Relaxed structures from a DFT study of HF adsorbed on fluorinated MgO(111), with 13.1 bridging F per nm²

They can include metastable forms and reference structures, such as a clean host or a free molecule. Learned potentials proposed many of the starting structures, and made any amorphous part.

A slab (F25HMg36O24), relaxed in r2SCAN+rVV10 with the first 24 atoms held:
86
Lattice="10.2758 0 0 -5.1379 8.8991 0 0 0 24" pbc="T T F"
F 3.424 0.003 5
F 8.561 0.003 5
F 0.855 1.486 5
F 5.992 1.486 5
F -1.715 2.969 5
F 3.424 2.969 5
F 0.855 4.452 5
F 5.992 4.452 5
F -1.714 5.936 5
F 3.424 5.936 5
F -4.283 7.419 5
F 0.855 7.419 5
Mg -0.002 0.003 5.961
Mg 5.136 0.003 5.961
Mg 2.567 1.486 5.961
Mg 7.705 1.486 5.961
Mg -0.002 2.969 5.961
Mg 5.136 2.969 5.961
Mg -2.571 4.452 5.961
Mg 2.567 4.452 5.961
Mg -0.002 5.936 5.961
Mg 5.136 5.936 5.961
Mg -2.571 7.419 5.961
Mg 2.567 7.419 5.961
O 1.711 0.004 7.177
O 6.849 0.002 7.177
O -0.859 1.486 7.176
O 4.28 1.486 7.177
O 1.711 2.969 7.177
O 6.848 2.969 7.177
O -0.859 4.452 7.176
O 4.28 4.452 7.177
O -3.427 5.936 7.177
O 1.711 5.935 7.177
O -0.858 7.419 7.177
O 4.28 7.419 7.176
Mg 3.423 0.001 8.388
Mg 8.562 0.003 8.39
Mg 0.853 1.485 8.389
Mg 5.994 1.485 8.387
Mg -1.714 2.969 8.39
Mg 3.423 2.969 8.384
Mg 0.853 4.453 8.388
Mg 5.994 4.453 8.387
Mg -1.714 5.936 8.39
Mg 3.423 5.937 8.388
Mg -4.283 7.419 8.39
Mg 0.855 7.418 8.39
O -0.002 0.003 9.6
O 5.137 0.002 9.597
O 2.57 1.49 9.602
O 7.703 1.486 9.6
O -0.003 2.97 9.597
O 5.131 2.969 9.602
O 2.57 4.448 9.603
O 7.703 4.452 9.6
O -0.001 5.935 9.6
O 5.136 5.936 9.598
O -2.57 7.42 9.601
O 2.568 7.417 9.6
Mg 1.71 0.002 10.823
Mg 6.849 0.003 10.819
Mg 4.285 1.478 10.8
Mg 9.417 1.485 10.822
Mg 1.701 2.969 10.804
Mg 6.85 2.969 10.818
Mg -0.858 4.453 10.822
Mg 4.284 4.46 10.803
Mg -3.426 5.935 10.819
Mg 1.71 5.937 10.82
Mg -0.859 7.418 10.82
Mg 4.279 7.419 10.82
F 3.428 0.011 11.772
F 8.56 0.002 11.775
F 0.858 1.49 11.766
F 5.986 1.489 11.773
F 3.427 2.968 11.803
F 8.56 2.97 11.773
F 0.861 4.449 11.771
F 5.986 4.45 11.774
F -1.715 5.936 11.775
F 3.426 5.929 11.774
F 0.854 7.42 11.774
F 5.992 7.416 11.774
H 3.004 2.749 13.556
F 2.524 2.548 14.323

A slab (F25HMg36O24), relaxed in r2SCAN+rVV10 with the first 24 atoms held:
86
Lattice="10.2758 0 0 -5.1379 8.8991 0 0 0 24" pbc="T T F"
F 3.424 0.003 5
F 8.561 0.003 5
F 0.855 1.486 5
F 5.992 1.486 5
F -1.715 2.969 5
F 3.424 2.969 5
F 0.855 4.452 5
F 5.992 4.452 5
F -1.714 5.936 5
F 3.424 5.936 5
F -4.283 7.419 5
F 0.855 7.419 5
Mg -0.002 0.003 5.961
Mg 5.136 0.003 5.961
Mg 2.567 1.486 5.961
Mg 7.705 1.486 5.961
Mg -0.002 2.969 5.961
Mg 5.136 2.969 5.961
Mg -2.571 4.452 5.961
Mg 2.567 4.452 5.961
Mg -0.002 5.936 5.961
Mg 5.136 5.936 5.961
Mg -2.571 7.419 5.961
Mg 2.567 7.419 5.961
O 1.71 0.003 7.176
O 6.849 0.003 7.177
O 4.28 1.486 7.177
O 9.417 1.486 7.177
O 1.71 2.969 7.176
O 6.849 2.969 7.177
O -0.858 4.453 7.176
O 4.28 4.452 7.177
O -3.427 5.936 7.176
O 1.711 5.936 7.176
O -0.858 7.42 7.177
O 4.28 7.419 7.177
Mg 3.421 0.002 8.388
Mg 8.563 0.002 8.387
Mg 0.854 1.486 8.39
Mg 5.992 1.486 8.384
Mg -1.713 2.97 8.387
Mg 3.422 2.971 8.388
Mg 0.854 4.452 8.39
Mg 5.992 4.455 8.387
Mg -1.715 5.936 8.389
Mg 3.423 5.935 8.39
Mg -4.283 7.419 8.39
Mg 0.854 7.417 8.387
O 5.139 0.007 9.602
O 10.272 0.003 9.6
O 2.565 1.486 9.597
O 7.7 1.486 9.602
O -0.004 2.969 9.6
O 5.139 2.965 9.602
O -2.57 4.453 9.597
O 2.567 4.452 9.599
O -0.002 5.937 9.6
O 5.136 5.934 9.6
O -2.571 7.419 9.6
O 2.567 7.419 9.597
Mg 1.711 0.003 10.822
Mg -0.857 1.486 10.818
Mg 4.269 1.486 10.804
Mg 1.71 2.97 10.822
Mg 6.853 2.977 10.8
Mg -0.858 4.452 10.819
Mg 4.279 4.454 10.823
Mg -3.428 5.936 10.82
Mg 1.71 5.935 10.819
Mg -0.859 7.418 10.819
Mg 4.28 7.419 10.819
Mg 1.715 8.895 10.802
F 3.429 0.006 11.77
F 8.555 0.005 11.774
F 0.852 1.486 11.773
F 5.995 1.486 11.803
F 3.427 2.966 11.766
F 8.554 2.967 11.773
F 5.996 4.444 11.773
F 0.853 4.454 11.774
F -1.715 5.934 11.774
F 3.422 5.938 11.774
F 0.856 7.426 11.774
F 5.992 7.419 11.775
H 5.527 1.646 13.559
F 5.008 1.796 14.312

A slab (F25HMg36O24), relaxed in r2SCAN+rVV10 with the first 24 atoms held:
86
Lattice="10.2758 0 0 -5.1379 8.8991 0 0 0 24" pbc="T T F"
F 3.424 0.003 5
F 8.561 0.003 5
F 0.855 1.486 5
F 5.992 1.486 5
F -1.715 2.969 5
F 3.424 2.969 5
F 0.855 4.452 5
F 5.992 4.452 5
F -1.714 5.936 5
F 3.424 5.936 5
F -4.283 7.419 5
F 0.855 7.419 5
Mg -0.002 0.003 5.961
Mg 5.136 0.003 5.961
Mg 2.567 1.486 5.961
Mg 7.705 1.486 5.961
Mg -0.002 2.969 5.961
Mg 5.136 2.969 5.961
Mg -2.571 4.452 5.961
Mg 2.567 4.452 5.961
Mg -0.002 5.936 5.961
Mg 5.136 5.936 5.961
Mg -2.571 7.419 5.961
Mg 2.567 7.419 5.961
O 1.711 0.003 7.177
O 6.849 0.003 7.176
O -0.858 1.485 7.177
O 4.28 1.486 7.177
O 1.711 2.97 7.177
O 6.849 2.969 7.177
O -0.858 4.452 7.176
O 4.28 4.453 7.177
O -3.427 5.936 7.177
O 1.71 5.936 7.176
O -0.859 7.419 7.178
O 4.28 7.419 7.177
Mg 3.425 0.004 8.389
Mg 8.56 0.004 8.387
Mg 0.855 1.488 8.389
Mg 5.992 1.486 8.39
Mg -1.714 2.969 8.39
Mg 3.423 2.969 8.39
Mg 0.854 4.452 8.39
Mg 5.992 4.45 8.387
Mg -1.713 5.935 8.387
Mg 3.422 5.934 8.387
Mg -4.283 7.419 8.385
Mg 0.854 7.419 8.39
O 5.136 0.003 9.6
O 2.568 1.487 9.597
O 7.706 1.485 9.6
O -0.002 2.969 9.599
O 5.137 2.971 9.6
O -2.571 4.452 9.597
O 2.568 4.454 9.6
O -0.003 5.936 9.6
O 5.138 5.94 9.602
O -2.577 7.418 9.603
O 2.567 7.418 9.597
O -5.137 8.897 9.603
Mg 1.716 0.012 10.807
Mg 6.848 0.003 10.82
Mg -0.859 1.487 10.821
Mg 4.28 1.486 10.822
Mg 1.71 2.969 10.822
Mg 6.848 2.969 10.819
Mg -0.858 4.452 10.82
Mg 4.279 4.452 10.818
Mg -3.423 5.928 10.801
Mg 1.711 5.935 10.819
Mg -0.857 7.418 10.821
Mg 4.271 7.419 10.801
F 3.42 0 11.768
F 0.853 1.482 11.768
F 5.994 1.487 11.775
F 3.425 2.971 11.773
F 8.56 2.971 11.774
F 0.854 4.454 11.775
F 5.994 4.459 11.774
F -1.723 5.937 11.774
F 3.429 5.94 11.774
F 0.857 7.418 11.774
F 5.989 7.414 11.803
F 3.428 8.896 11.774
H -4.023 7.857 13.553
F -3.726 8.36 14.273
